Relaxed structures from a DFT study of these cases:
- a 2-atom Sn cluster on α-cristobalite SiO2(101) with 4.9 F per nm²
- a single Sn adatom on α-cristobalite SiO2(101) with 4.9 F per nm²
- a 3-atom Sn cluster on α-cristobalite SiO2(101) with 4.9 F per nm²
- a 4-atom Sn cluster on α-cristobalite SiO2(101) with 4.9 F per nm²
- a 5-atom Sn cluster on α-cristobalite SiO2(101) with 4.9 F per nm²
- a 6-atom Sn cluster on α-cristobalite SiO2(101) with 4.9 F per nm²

They can include metastable forms and reference structures, such as a clean host or a free molecule. Learned potentials proposed many of the starting structures, and made any amorphous part.

A slab (F8H8O56Si32Sn, net moment 2 μB), relaxed in r2SCAN+rVV10 with the first 40 atoms held:
105
Lattice="12.8567 0 0 -2.0524 12.6918 0 0 0 26.7" pbc="T T F"
H 7.08 2.814 2
H 3.353 5.987 2
H -0.375 9.16 2
H 8.755 12.333 2
H 1.73 0.184 2.474
H 10.859 3.357 2.474
H 7.132 6.53 2.474
H 3.405 9.703 2.474
O 5.86 1.102 3.332
O 2.133 4.275 3.332
O 11.262 7.448 3.332
O 7.535 10.621 3.332
Si 6.589 2.542 3.355
Si 2.862 5.715 3.355
Si -0.866 8.888 3.355
Si 8.264 12.061 3.355
Si 2.254 0.294 3.843
O 9.267 0.518 3.774
Si 11.383 3.467 3.843
O 5.539 3.691 3.774
Si 7.656 6.64 3.843
O 1.812 6.864 3.774
Si 3.929 9.813 3.843
O 10.941 10.037 3.774
O 0 2.816 3.898
O 9.129 5.989 3.898
O 5.402 9.162 3.898
O 1.675 12.335 3.898
Si 5.232 0.017 4.345
O 2.383 1.84 4.29
Si 1.505 3.19 4.345
O 11.512 5.013 4.29
Si 10.634 6.363 4.345
O 7.785 8.186 4.29
Si 6.907 9.536 4.345
O 4.058 11.359 4.29
O 7.806 2.578 4.414
O 4.078 5.75 4.414
O 0.351 8.923 4.414
O 9.48 12.096 4.414
Si 9.103 1.718 4.846
Si 5.376 4.891 4.847
Si 1.649 8.064 4.847
Si 10.778 11.238 4.846
O 10.408 2.674 4.867
O 6.681 5.846 4.866
O 2.953 9.02 4.867
O -0.774 12.193 4.867
O 5.258 0.647 5.833
O 1.539 3.821 5.832
O 10.663 6.996 5.832
O 6.946 10.18 5.827
O 8.901 1.123 6.331
O 5.174 4.3 6.333
O 1.451 7.473 6.338
O 10.576 10.642 6.332
Si 4.708 0.381 7.327
O 0.246 2.108 7.321
Si 0.99 3.54 7.322
O 9.385 5.282 7.33
Si 10.112 6.723 7.322
O 5.665 8.45 7.284
Si 6.39 9.893 7.314
O 1.911 11.638 7.332
O 3.668 1.542 7.737
O -0.064 4.698 7.723
O 9.068 7.876 7.74
O 5.337 11.042 7.731
Si 9.515 1.273 7.819
Si 5.791 4.452 7.822
Si 2.081 7.634 7.82
Si -1.668 10.796 7.822
O 10.987 0.614 7.88
O 7.264 3.792 7.878
O 3.554 6.987 7.879
O -0.198 10.133 7.887
O 9.662 2.827 8.236
O 5.945 6.006 8.234
O 2.201 9.184 8.244
O -1.52 12.349 8.237
Si 12.493 0.99 8.308
Si 8.768 4.161 8.309
Si 5.066 7.35 8.301
Si 1.305 10.518 8.317
O 5.93 0.415 8.38
O 2.201 3.591 8.384
O 11.34 6.772 8.373
O 7.602 9.937 8.378
O 8.536 0.497 8.833
Si 3.507 2.745 8.808
O 4.818 3.674 8.838
Si -0.221 5.911 8.771
O 1.102 6.833 8.835
Si 8.902 9.086 8.799
O 10.207 10.024 8.837
Si 5.177 12.25 8.793
F 5.155 7.964 9.745
F 12.522 1.556 9.774
F 8.801 4.721 9.778
F 1.331 11.076 9.785
F 3.296 2.137 10.235
F -0.405 5.341 10.225
F 8.69 8.499 10.236
F 4.966 11.663 10.23
Sn 2.492 6.056 11.483

A slab (F8H8O56Si32Sn, net moment 2 μB), relaxed in r2SCAN+rVV10 with the first 40 atoms held:
105
Lattice="12.8567 0 0 -2.0524 12.6918 0 0 0 26.7" pbc="T T F"
H 7.08 2.814 2
H 3.353 5.987 2
H -0.375 9.16 2
H 8.755 12.333 2
H 1.73 0.184 2.474
H 10.859 3.357 2.474
H 7.132 6.53 2.474
H 3.405 9.703 2.474
O 5.86 1.102 3.332
O 2.133 4.275 3.332
O 11.262 7.448 3.332
O 7.535 10.621 3.332
Si 6.589 2.542 3.355
Si 2.862 5.715 3.355
Si -0.866 8.888 3.355
Si 8.264 12.061 3.355
Si 2.254 0.294 3.843
O 9.267 0.518 3.774
Si 11.383 3.467 3.843
O 5.539 3.691 3.774
Si 7.656 6.64 3.843
O 1.812 6.864 3.774
Si 3.929 9.813 3.843
O 10.941 10.037 3.774
O 0 2.816 3.898
O 9.129 5.989 3.898
O 5.402 9.162 3.898
O 1.675 12.335 3.898
Si 5.232 0.017 4.345
O 2.383 1.84 4.29
Si 1.505 3.19 4.345
O 11.512 5.013 4.29
Si 10.634 6.363 4.345
O 7.785 8.186 4.29
Si 6.907 9.536 4.345
O 4.058 11.359 4.29
O 7.806 2.578 4.414
O 4.078 5.75 4.414
O 0.351 8.923 4.414
O 9.48 12.096 4.414
Si 9.104 1.718 4.846
Si 5.376 4.89 4.85
Si 1.649 8.065 4.846
Si 10.778 11.237 4.846
O 10.409 2.673 4.867
O 6.679 5.846 4.867
O 2.953 9.02 4.866
O -0.774 12.193 4.866
O 5.271 0.647 5.832
O 1.529 3.827 5.83
O 10.671 7.009 5.826
O 6.934 10.171 5.831
O 8.901 1.124 6.331
O 5.185 4.294 6.341
O 1.447 7.472 6.333
O 10.575 10.645 6.331
Si 4.711 0.39 7.321
O 0.237 2.132 7.336
Si 0.971 3.57 7.32
O 9.359 5.303 7.283
Si 10.102 6.738 7.311
O 5.61 8.492 7.324
Si 6.373 9.917 7.323
O 1.9 11.657 7.334
O 3.674 1.57 7.697
O -0.068 4.731 7.726
O 9.06 7.9 7.716
O 5.343 11.091 7.725
Si 9.514 1.295 7.819
Si 5.802 4.48 7.827
Si 2.049 7.64 7.826
Si -1.674 10.807 7.822
O 10.982 0.628 7.89
O 7.269 3.821 7.92
O 3.517 6.975 7.906
O -0.204 10.147 7.893
O 9.672 2.853 8.207
O 5.926 6.039 8.211
O 2.202 9.198 8.224
O -1.523 12.365 8.226
Si 12.488 1.004 8.314
Si 8.79 4.193 8.305
Si 5.024 7.367 8.316
Si 1.303 10.527 8.315
O 5.917 0.441 8.39
O 2.2 3.623 8.368
O 11.308 6.774 8.383
O 7.588 9.947 8.384
O 8.527 0.54 8.842
Si 3.49 2.756 8.769
Si -0.241 5.931 8.796
O 1.056 6.881 8.839
Si 8.893 9.095 8.79
O 10.194 10.042 8.835
Si 5.175 12.286 8.801
O 4.806 3.701 8.853
F 12.526 1.555 9.785
F 8.918 4.783 9.754
F 5.072 7.928 9.781
F 1.338 11.08 9.785
F 3.281 2.151 10.2
F -0.447 5.332 10.228
F 8.688 8.496 10.222
F 4.965 11.683 10.23
Sn 5.785 3.961 11.492

A slab (F8H8O56Si32Sn, net moment 2 μB), relaxed in r2SCAN+rVV10 with the first 40 atoms held:
105
Lattice="12.8567 0 0 -2.0524 12.6918 0 0 0 26.7" pbc="T T F"
H 7.08 2.814 2
H 3.353 5.987 2
H -0.375 9.16 2
H 8.755 12.333 2
H 1.73 0.184 2.474
H 10.859 3.357 2.474
H 7.132 6.53 2.474
H 3.405 9.703 2.474
O 5.86 1.102 3.332
O 2.133 4.275 3.332
O 11.262 7.448 3.332
O 7.535 10.621 3.332
Si 6.589 2.542 3.355
Si 2.862 5.715 3.355
Si -0.866 8.888 3.355
Si 8.264 12.061 3.355
Si 2.254 0.294 3.843
O 9.267 0.518 3.774
Si 11.383 3.467 3.843
O 5.539 3.691 3.774
Si 7.656 6.64 3.843
O 1.812 6.864 3.774
Si 3.929 9.813 3.843
O 10.941 10.037 3.774
O 0 2.816 3.898
O 9.129 5.989 3.898
O 5.402 9.162 3.898
O 1.675 12.335 3.898
Si 5.232 0.017 4.345
O 2.383 1.84 4.29
Si 1.505 3.19 4.345
O 11.512 5.013 4.29
Si 10.634 6.363 4.345
O 7.785 8.186 4.29
Si 6.907 9.536 4.345
O 4.058 11.359 4.29
O 7.806 2.578 4.414
O 4.078 5.75 4.414
O 0.351 8.923 4.414
O 9.48 12.096 4.414
Si 9.104 1.718 4.845
Si 5.376 4.892 4.845
Si 1.649 8.064 4.846
Si 10.778 11.238 4.846
O 10.407 2.675 4.867
O 6.681 5.846 4.866
O 2.953 9.02 4.866
O -0.774 12.193 4.866
O 5.262 0.649 5.832
O 1.538 3.823 5.832
O 10.665 6.99 5.834
O 6.934 10.169 5.833
O 8.903 1.121 6.329
O 5.174 4.3 6.33
O 1.45 7.469 6.332
O 10.58 10.642 6.332
Si 4.718 0.376 7.326
O 0.246 2.112 7.316
Si 0.987 3.547 7.323
O 9.385 5.288 7.346
Si 10.123 6.727 7.33
O 5.657 8.454 7.325
Si 6.388 9.895 7.326
O 1.927 11.63 7.326
O 3.669 1.529 7.74
O -0.058 4.705 7.734
O 9.076 7.882 7.738
O 5.335 11.041 7.745
Si 9.524 1.261 7.816
Si 5.786 4.452 7.819
Si 2.07 7.622 7.819
Si -1.658 10.798 7.819
O 10.998 0.611 7.871
O 7.261 3.793 7.866
O 3.541 6.962 7.879
O -0.188 10.134 7.88
O 9.666 2.821 8.227
O 5.945 6.004 8.235
O 2.214 9.176 8.233
O -1.508 12.352 8.229
Si 12.502 0.991 8.302
Si 8.768 4.146 8.29
Si 5.047 7.337 8.31
Si 1.319 10.509 8.309
O 5.939 0.421 8.378
O 2.199 3.583 8.386
O 11.344 6.771 8.383
O 7.61 9.942 8.379
O 8.554 0.478 8.828
Si 3.505 2.736 8.801
O 4.801 3.685 8.828
Si -0.214 5.912 8.797
O 1.092 6.847 8.837
Si 8.911 9.091 8.797
O 10.217 10.029 8.836
Si 5.181 12.255 8.804
F 12.529 1.553 9.769
F 8.799 4.699 9.782
F 5.075 7.898 9.778
F 1.346 11.066 9.778
F 3.296 2.151 10.239
F -0.434 5.325 10.232
F 8.698 8.502 10.233
F 4.963 11.671 10.241
Sn 7.603 3.26 11.773

A slab (F8H8O56Si32Sn, net moment 2 μB), relaxed in r2SCAN+rVV10 with the first 40 atoms held:
105
Lattice="12.8567 0 0 -2.0524 12.6918 0 0 0 26.7" pbc="T T F"
H 7.08 2.814 2
H 3.353 5.987 2
H -0.375 9.16 2
H 8.755 12.333 2
H 1.73 0.184 2.474
H 10.859 3.357 2.474
H 7.132 6.53 2.474
H 3.405 9.703 2.474
O 5.86 1.102 3.332
O 2.133 4.275 3.332
O 11.262 7.448 3.332
O 7.535 10.621 3.332
Si 6.589 2.542 3.355
Si 2.862 5.715 3.355
Si -0.866 8.888 3.355
Si 8.264 12.061 3.355
Si 2.254 0.294 3.843
O 9.267 0.518 3.774
Si 11.383 3.467 3.843
O 5.539 3.691 3.774
Si 7.656 6.64 3.843
O 1.812 6.864 3.774
Si 3.929 9.813 3.843
O 10.941 10.037 3.774
O 0 2.816 3.898
O 9.129 5.989 3.898
O 5.402 9.162 3.898
O 1.675 12.335 3.898
Si 5.232 0.017 4.345
O 2.383 1.84 4.29
Si 1.505 3.19 4.345
O 11.512 5.013 4.29
Si 10.634 6.363 4.345
O 7.785 8.186 4.29
Si 6.907 9.536 4.345
O 4.058 11.359 4.29
O 7.806 2.578 4.414
O 4.078 5.75 4.414
O 0.351 8.923 4.414
O 9.48 12.096 4.414
Si 9.105 1.72 4.842
Si 5.376 4.892 4.846
Si 1.649 8.064 4.846
Si 10.778 11.237 4.848
O 10.408 2.675 4.866
O 6.68 5.847 4.866
O 2.953 9.02 4.866
O -0.774 12.192 4.866
O 5.266 0.64 5.838
O 1.533 3.818 5.834
O 10.668 6.996 5.831
O 6.935 10.166 5.834
O 8.908 1.126 6.327
O 5.175 4.298 6.332
O 1.446 7.468 6.33
O 10.574 10.645 6.334
Si 4.689 0.371 7.321
O 0.235 2.119 7.334
Si 0.978 3.553 7.326
O 9.353 5.305 7.318
Si 10.105 6.735 7.32
O 5.623 8.46 7.312
Si 6.379 9.887 7.322
O 1.882 11.635 7.309
O 3.66 1.542 7.725
O -0.063 4.717 7.728
O 9.068 7.902 7.714
O 5.335 11.051 7.733
Si 9.52 1.299 7.814
Si 5.785 4.455 7.822
Si 2.053 7.628 7.821
Si -1.68 10.8 7.828
O 10.982 0.627 7.896
O 7.255 3.794 7.892
O 3.521 6.963 7.896
O -0.213 10.13 7.902
O 9.668 2.854 8.217
O 5.927 6.011 8.233
O 2.202 9.186 8.223
O -1.525 12.355 8.235
Si 12.49 0.997 8.323
Si 8.763 4.18 8.307
Si 5.029 7.342 8.308
Si 1.296 10.512 8.305
O 5.89 0.385 8.405
O 2.195 3.598 8.384
O 11.317 6.766 8.385
O 7.581 9.922 8.393
O 8.504 0.546 8.811
Si 3.497 2.744 8.794
O 4.801 3.683 8.836
Si -0.234 5.918 8.795
O 1.064 6.867 8.837
Si 8.895 9.085 8.805
O 10.191 10.036 8.843
Si 5.176 12.27 8.772
F 12.538 1.559 9.789
F 8.802 4.735 9.776
F 5.071 7.913 9.772
F 1.352 11.077 9.771
F 3.288 2.146 10.227
F -0.441 5.324 10.229
F 8.702 8.446 10.221
F 5.038 11.692 10.24
Sn 7.291 11.732 11.945

A slab (F8H8O56Si32Sn, net moment 2 μB), relaxed in PBEsol with the first 40 atoms held:
105
Lattice="12.8567 0 0 -2.0524 12.6918 0 0 0 26.7" pbc="T T F"
H 7.08 2.814 2
H 3.353 5.987 2
H -0.375 9.16 2
H 8.755 12.333 2
H 1.73 0.184 2.474
H 10.859 3.357 2.474
H 7.132 6.53 2.474
H 3.405 9.703 2.474
O 5.86 1.102 3.332
O 2.133 4.275 3.332
O 11.262 7.448 3.332
O 7.535 10.621 3.332
Si 6.589 2.542 3.355
Si 2.862 5.715 3.355
Si -0.866 8.888 3.355
Si 8.264 12.061 3.355
Si 2.254 0.294 3.843
O 9.267 0.518 3.774
Si 11.383 3.467 3.843
O 5.539 3.691 3.774
Si 7.656 6.64 3.843
O 1.812 6.864 3.774
Si 3.929 9.813 3.843
O 10.941 10.037 3.774
O 0 2.816 3.898
O 9.129 5.989 3.898
O 5.402 9.162 3.898
O 1.675 12.335 3.898
Si 5.232 0.017 4.345
O 2.383 1.84 4.29
Si 1.505 3.19 4.345
O 11.512 5.013 4.29
Si 10.634 6.363 4.345
O 7.785 8.186 4.29
Si 6.907 9.536 4.345
O 4.058 11.359 4.29
O 7.806 2.578 4.414
O 4.078 5.75 4.414
O 0.351 8.923 4.414
O 9.48 12.096 4.414
Si 9.106 1.717 4.858
O 10.413 2.677 4.883
Si 5.379 4.891 4.858
O 6.687 5.848 4.882
Si 1.652 8.064 4.859
O 2.959 9.021 4.882
Si 10.781 11.237 4.858
O -0.768 12.195 4.882
O 5.26 0.642 5.844
O 1.537 3.816 5.844
O 10.662 6.98 5.848
O 6.934 10.162 5.845
O 8.904 1.128 6.353
O 5.176 4.305 6.354
O 1.451 7.475 6.355
O 10.581 10.648 6.355
Si 0.992 3.554 7.348
Si 4.722 0.382 7.351
O 0.242 2.119 7.364
O 9.38 5.295 7.402
Si 10.127 6.733 7.356
O 5.655 8.46 7.373
Si 6.392 9.902 7.35
O 1.923 11.636 7.375
Si 9.528 1.269 7.848
O 3.67 1.545 7.756
O -0.057 4.722 7.751
Si 2.075 7.63 7.85
O 9.077 7.898 7.756
Si -1.653 10.806 7.849
O 5.336 11.058 7.761
O 11.001 0.601 7.907
O 7.264 3.783 7.906
Si 5.79 4.46 7.852
O 3.544 6.952 7.914
O -0.186 10.124 7.916
O 9.686 2.829 8.274
O 5.963 6.013 8.28
O 2.233 9.184 8.278
O -1.488 12.361 8.273
O 5.944 0.445 8.41
Si 12.502 0.994 8.357
O 2.205 3.608 8.418
Si 8.767 4.148 8.351
O 11.35 6.796 8.415
Si 5.047 7.34 8.365
O 7.616 9.966 8.41
Si 1.318 10.512 8.364
Si 3.508 2.745 8.835
Si -0.21 5.921 8.83
Si 8.915 9.101 8.831
Si 5.184 12.264 8.838
O 8.561 0.493 8.877
O 4.808 3.698 8.878
O 1.1 6.861 8.884
O 10.223 10.044 8.884
F 12.52 1.541 9.838
F 5.065 7.888 9.845
F 1.336 11.054 9.847
F 8.796 4.695 9.855
F 3.289 2.154 10.277
F -0.437 5.33 10.272
F 8.695 8.507 10.273
F 4.958 11.674 10.28
Sn 7.657 3.286 11.871

A slab (F8H8O56Si32Sn, net moment 2 μB), relaxed in rev-vdW-DF2 with the first 40 atoms held:
105
Lattice="12.8567 0 0 -2.0524 12.6918 0 0 0 26.7" pbc="T T F"
H 7.08 2.814 2
H 3.353 5.987 2
H -0.375 9.16 2
H 8.755 12.333 2
H 1.73 0.184 2.474
H 10.859 3.357 2.474
H 7.132 6.53 2.474
H 3.405 9.703 2.474
O 5.86 1.102 3.332
O 2.133 4.275 3.332
O 11.262 7.448 3.332
O 7.535 10.621 3.332
Si 6.589 2.542 3.355
Si 2.862 5.715 3.355
Si -0.866 8.888 3.355
Si 8.264 12.061 3.355
Si 2.254 0.294 3.843
O 9.267 0.518 3.774
Si 11.383 3.467 3.843
O 5.539 3.691 3.774
Si 7.656 6.64 3.843
O 1.812 6.864 3.774
Si 3.929 9.813 3.843
O 10.941 10.037 3.774
O 0 2.816 3.898
O 9.129 5.989 3.898
O 5.402 9.162 3.898
O 1.675 12.335 3.898
Si 5.232 0.017 4.345
O 2.383 1.84 4.29
Si 1.505 3.19 4.345
O 11.512 5.013 4.29
Si 10.634 6.363 4.345
O 7.785 8.186 4.29
Si 6.907 9.536 4.345
O 4.058 11.359 4.29
O 7.806 2.578 4.414
O 4.078 5.75 4.414
O 0.351 8.923 4.414
O 9.48 12.096 4.414
Si 9.105 1.714 4.864
O 10.414 2.676 4.893
Si 5.377 4.888 4.864
O 6.689 5.847 4.892
Si 1.651 8.06 4.865
O 2.961 9.021 4.892
Si 10.78 11.234 4.865
O -0.767 12.194 4.892
O 5.262 0.654 5.844
O 1.538 3.827 5.844
O 10.665 6.996 5.846
O 6.934 10.173 5.844
O 8.893 1.108 6.354
O 5.163 4.287 6.355
O 1.441 7.456 6.358
O 10.57 10.63 6.357
Si 4.703 0.377 7.343
O 0.234 2.102 7.332
Si 0.973 3.549 7.34
Si 10.109 6.73 7.346
O 5.646 8.443 7.34
Si 6.373 9.897 7.343
O 1.916 11.619 7.342
O 9.373 5.278 7.357
O 3.637 1.532 7.75
O -0.091 4.709 7.744
O 9.044 7.885 7.748
O 5.303 11.045 7.755
O 10.997 0.57 7.906
Si 9.523 1.245 7.851
O 7.262 3.751 7.898
Si 5.786 4.435 7.853
O 3.541 6.921 7.914
Si 2.07 7.605 7.854
O -0.188 10.094 7.915
Si -1.658 10.781 7.854
Si 12.504 0.978 8.341
O 9.693 2.812 8.265
Si 8.771 4.135 8.325
O 5.97 5.994 8.276
Si 5.05 7.323 8.348
O 2.239 9.165 8.274
Si 1.321 10.496 8.347
O -1.483 12.342 8.27
O 5.918 0.439 8.418
O 2.179 3.601 8.426
O 11.322 6.788 8.423
O 7.589 9.958 8.419
Si 3.484 2.731 8.838
Si -0.237 5.907 8.834
Si 8.889 9.087 8.834
Si 5.16 12.251 8.841
O 8.544 0.475 8.88
O 4.795 3.676 8.88
O 1.083 6.84 8.887
O 10.208 10.022 8.887
F 12.528 1.552 9.818
F 8.802 4.703 9.826
F 5.077 7.896 9.826
F 1.347 11.065 9.827
F 3.266 2.128 10.281
F -0.466 5.301 10.275
F 8.669 8.477 10.276
F 4.933 11.648 10.284
Sn 7.596 3.287 11.909

A slab (F8H8O56Si32Sn2, net moment 2 μB), relaxed in r2SCAN+rVV10 with the first 40 atoms held:
106
Lattice="12.8567 0 0 -2.0524 12.6918 0 0 0 26.7" pbc="T T F"
H 7.08 2.814 2
H 3.353 5.987 2
H -0.375 9.16 2
H 8.755 12.333 2
H 1.73 0.184 2.474
H 10.859 3.357 2.474
H 7.132 6.53 2.474
H 3.405 9.703 2.474
O 5.86 1.102 3.332
O 2.133 4.275 3.332
O 11.262 7.448 3.332
O 7.535 10.621 3.332
Si 6.589 2.542 3.355
Si 2.862 5.715 3.355
Si -0.866 8.888 3.355
Si 8.264 12.061 3.355
Si 2.254 0.294 3.843
O 9.267 0.518 3.774
Si 11.383 3.467 3.843
O 5.539 3.691 3.774
Si 7.656 6.64 3.843
O 1.812 6.864 3.774
Si 3.929 9.813 3.843
O 10.941 10.037 3.774
O 0 2.816 3.898
O 9.129 5.989 3.898
O 5.402 9.162 3.898
O 1.675 12.335 3.898
Si 5.232 0.017 4.345
O 2.383 1.84 4.29
Si 1.505 3.19 4.345
O 11.512 5.013 4.29
Si 10.634 6.363 4.345
O 7.785 8.186 4.29
Si 6.907 9.536 4.345
O 4.058 11.359 4.29
O 7.806 2.578 4.414
O 4.078 5.75 4.414
O 0.351 8.923 4.414
O 9.48 12.096 4.414
Si 9.103 1.718 4.846
Si 5.376 4.891 4.846
Si 1.65 8.065 4.845
Si 10.778 11.238 4.846
O 10.408 2.674 4.867
O 6.68 5.847 4.866
O 2.953 9.021 4.866
O -0.774 12.192 4.866
O 5.259 0.646 5.834
O 1.534 3.82 5.833
O 10.664 6.994 5.833
O 6.943 10.174 5.83
O 8.901 1.124 6.331
O 5.174 4.297 6.332
O 1.456 7.47 6.331
O 10.577 10.643 6.331
Si 4.706 0.387 7.327
O 0.241 2.115 7.329
Si 0.986 3.549 7.326
O 9.374 5.283 7.322
Si 10.11 6.721 7.323
O 5.643 8.459 7.296
Si 6.383 9.896 7.317
O 1.902 11.647 7.334
O 3.67 1.552 7.733
O -0.061 4.708 7.732
O 9.065 7.879 7.732
O 5.336 11.051 7.727
Si 9.515 1.276 7.82
Si 5.79 4.451 7.82
Si 2.066 7.636 7.82
Si -1.67 10.799 7.822
O 10.986 0.616 7.882
O 7.261 3.79 7.881
O 3.536 6.976 7.903
O -0.2 10.135 7.891
O 9.662 2.831 8.233
O 5.941 6.009 8.222
O 2.208 9.191 8.228
O -1.521 12.353 8.233
Si 12.491 0.993 8.311
Si 8.767 4.164 8.307
Si 5.053 7.345 8.298
Si 1.305 10.519 8.314
O 5.927 0.418 8.382
O 2.201 3.596 8.385
O 11.325 6.765 8.383
O 7.594 9.931 8.383
O 8.533 0.501 8.834
Si 3.504 2.75 8.809
O 4.814 3.682 8.839
Si -0.226 5.916 8.79
O 1.074 6.864 8.827
Si 8.899 9.084 8.796
O 10.2 10.028 8.834
Si 5.175 12.255 8.793
F 12.518 1.551 9.78
F 8.802 4.726 9.775
F 5.128 7.928 9.759
F 1.339 11.064 9.788
F 3.292 2.136 10.233
F -0.425 5.336 10.233
F 8.692 8.494 10.232
F 4.963 11.659 10.227
Sn 2.84 6.059 11.678
Sn 2.379 8.596 12.657

A slab (F8H8O56Si32Sn2, net moment 2 μB), relaxed in r2SCAN+rVV10 with the first 40 atoms held:
106
Lattice="12.8567 0 0 -2.0524 12.6918 0 0 0 26.7" pbc="T T F"
H 7.08 2.814 2
H 3.353 5.987 2
H -0.375 9.16 2
H 8.755 12.333 2
H 1.73 0.184 2.474
H 10.859 3.357 2.474
H 7.132 6.53 2.474
H 3.405 9.703 2.474
O 5.86 1.102 3.332
O 2.133 4.275 3.332
O 11.262 7.448 3.332
O 7.535 10.621 3.332
Si 6.589 2.542 3.355
Si 2.862 5.715 3.355
Si -0.866 8.888 3.355
Si 8.264 12.061 3.355
Si 2.254 0.294 3.843
O 9.267 0.518 3.774
Si 11.383 3.467 3.843
O 5.539 3.691 3.774
Si 7.656 6.64 3.843
O 1.812 6.864 3.774
Si 3.929 9.813 3.843
O 10.941 10.037 3.774
O 0 2.816 3.898
O 9.129 5.989 3.898
O 5.402 9.162 3.898
O 1.675 12.335 3.898
Si 5.232 0.017 4.345
O 2.383 1.84 4.29
Si 1.505 3.19 4.345
O 11.512 5.013 4.29
Si 10.634 6.363 4.345
O 7.785 8.186 4.29
Si 6.907 9.536 4.345
O 4.058 11.359 4.29
O 7.806 2.578 4.414
O 4.078 5.75 4.414
O 0.351 8.923 4.414
O 9.48 12.096 4.414
Si 9.104 1.719 4.846
Si 5.376 4.892 4.845
Si 1.649 8.064 4.846
Si 10.778 11.238 4.846
O 10.408 2.674 4.866
O 6.68 5.847 4.866
O 2.953 9.02 4.866
O -0.774 12.193 4.866
O 5.263 0.648 5.833
O 1.539 3.821 5.833
O 10.665 6.992 5.833
O 6.936 10.168 5.832
O 8.902 1.128 6.332
O 5.174 4.299 6.331
O 1.449 7.469 6.331
O 10.579 10.642 6.331
Si 4.718 0.374 7.325
O 0.255 2.111 7.325
Si 0.99 3.549 7.325
O 9.386 5.273 7.322
Si 10.116 6.714 7.325
O 5.644 8.457 7.317
Si 6.383 9.894 7.323
O 1.914 11.636 7.326
O 3.678 1.538 7.737
O -0.056 4.706 7.735
O 9.068 7.869 7.736
O 5.333 11.043 7.738
Si 9.521 1.27 7.821
Si 5.795 4.458 7.816
Si 2.064 7.625 7.819
Si -1.664 10.794 7.82
O 10.997 0.62 7.87
O 7.264 3.798 7.876
O 3.533 6.962 7.887
O -0.194 10.132 7.885
O 9.659 2.823 8.246
O 5.94 6.011 8.233
O 2.211 9.181 8.23
O -1.514 12.348 8.233
Si 12.501 0.99 8.306
Si 8.77 4.16 8.313
Si 5.04 7.341 8.307
Si 1.312 10.511 8.309
O 5.935 0.412 8.381
O 2.205 3.592 8.386
O 11.334 6.763 8.383
O 7.602 9.93 8.38
O 8.56 0.469 8.828
Si 3.511 2.745 8.794
O 4.809 3.695 8.836
Si -0.22 5.913 8.797
O 1.082 6.855 8.836
Si 8.905 9.079 8.794
O 10.209 10.021 8.832
Si 5.183 12.252 8.803
F 12.529 1.549 9.775
F 8.809 4.746 9.773
F 5.074 7.902 9.776
F 1.345 11.069 9.778
F 3.31 2.16 10.236
F -0.429 5.324 10.234
F 8.695 8.495 10.233
F 4.966 11.652 10.235
Sn 6.71 2.499 11.704
Sn 5.559 3.451 14.015

A slab (F8H8O56Si32Sn2, net moment 2 μB), relaxed in r2SCAN+rVV10 with the first 40 atoms held:
106
Lattice="12.8567 0 0 -2.0524 12.6918 0 0 0 26.7" pbc="T T F"
H 7.08 2.814 2
H 3.353 5.987 2
H -0.375 9.16 2
H 8.755 12.333 2
H 1.73 0.184 2.474
H 10.859 3.357 2.474
H 7.132 6.53 2.474
H 3.405 9.703 2.474
O 5.86 1.102 3.332
O 2.133 4.275 3.332
O 11.262 7.448 3.332
O 7.535 10.621 3.332
Si 6.589 2.542 3.355
Si 2.862 5.715 3.355
Si -0.866 8.888 3.355
Si 8.264 12.061 3.355
Si 2.254 0.294 3.843
O 9.267 0.518 3.774
Si 11.383 3.467 3.843
O 5.539 3.691 3.774
Si 7.656 6.64 3.843
O 1.812 6.864 3.774
Si 3.929 9.813 3.843
O 10.941 10.037 3.774
O 0 2.816 3.898
O 9.129 5.989 3.898
O 5.402 9.162 3.898
O 1.675 12.335 3.898
Si 5.232 0.017 4.345
O 2.383 1.84 4.29
Si 1.505 3.19 4.345
O 11.512 5.013 4.29
Si 10.634 6.363 4.345
O 7.785 8.186 4.29
Si 6.907 9.536 4.345
O 4.058 11.359 4.29
O 7.806 2.578 4.414
O 4.078 5.75 4.414
O 0.351 8.923 4.414
O 9.48 12.096 4.414
Si 9.104 1.719 4.846
Si 5.376 4.892 4.845
Si 1.649 8.064 4.846
Si 10.778 11.237 4.846
O 10.408 2.673 4.867
O 6.681 5.846 4.866
O 2.953 9.02 4.866
O -0.774 12.192 4.866
O 5.264 0.648 5.833
O 1.532 3.821 5.832
O 10.665 6.991 5.834
O 6.941 10.17 5.831
O 8.902 1.124 6.331
O 5.173 4.3 6.332
O 1.448 7.472 6.332
O 10.577 10.642 6.331
Si 4.713 0.366 7.322
O 0.242 2.11 7.321
Si 0.985 3.545 7.324
O 9.385 5.278 7.332
Si 10.121 6.717 7.328
O 5.664 8.441 7.305
Si 6.391 9.884 7.32
O 1.921 11.622 7.313
O 3.663 1.516 7.739
O -0.056 4.702 7.744
O 9.072 7.871 7.739
O 5.339 11.032 7.739
Si 9.516 1.27 7.82
Si 5.792 4.444 7.818
Si 2.065 7.624 7.821
Si -1.665 10.794 7.819
O 10.988 0.612 7.883
O 7.266 3.79 7.873
O 3.539 6.97 7.873
O -0.194 10.133 7.884
O 9.66 2.822 8.244
O 2.211 9.178 8.238
O -1.519 12.349 8.233
Si 12.494 0.99 8.306
Si 8.77 4.159 8.31
O 5.93 5.995 8.251
Si 5.044 7.336 8.301
Si 1.313 10.509 8.305
O 5.929 0.404 8.381
O 2.208 3.58 8.375
O 11.338 6.762 8.385
O 7.605 9.929 8.382
O 8.535 0.492 8.832
Si 3.505 2.728 8.795
O 4.823 3.649 8.829
Si -0.216 5.911 8.804
O 1.081 6.856 8.835
Si 8.909 9.079 8.797
O 10.21 10.023 8.835
Si 5.179 12.243 8.795
F 12.526 1.548 9.775
F 8.787 4.716 9.781
F 5.093 7.932 9.758
F 1.345 11.08 9.769
F 3.297 2.143 10.236
F -0.434 5.328 10.242
F 8.697 8.496 10.236
F 4.969 11.662 10.235
Sn 3.87 5.407 11.763
Sn 5.997 4.805 13.405
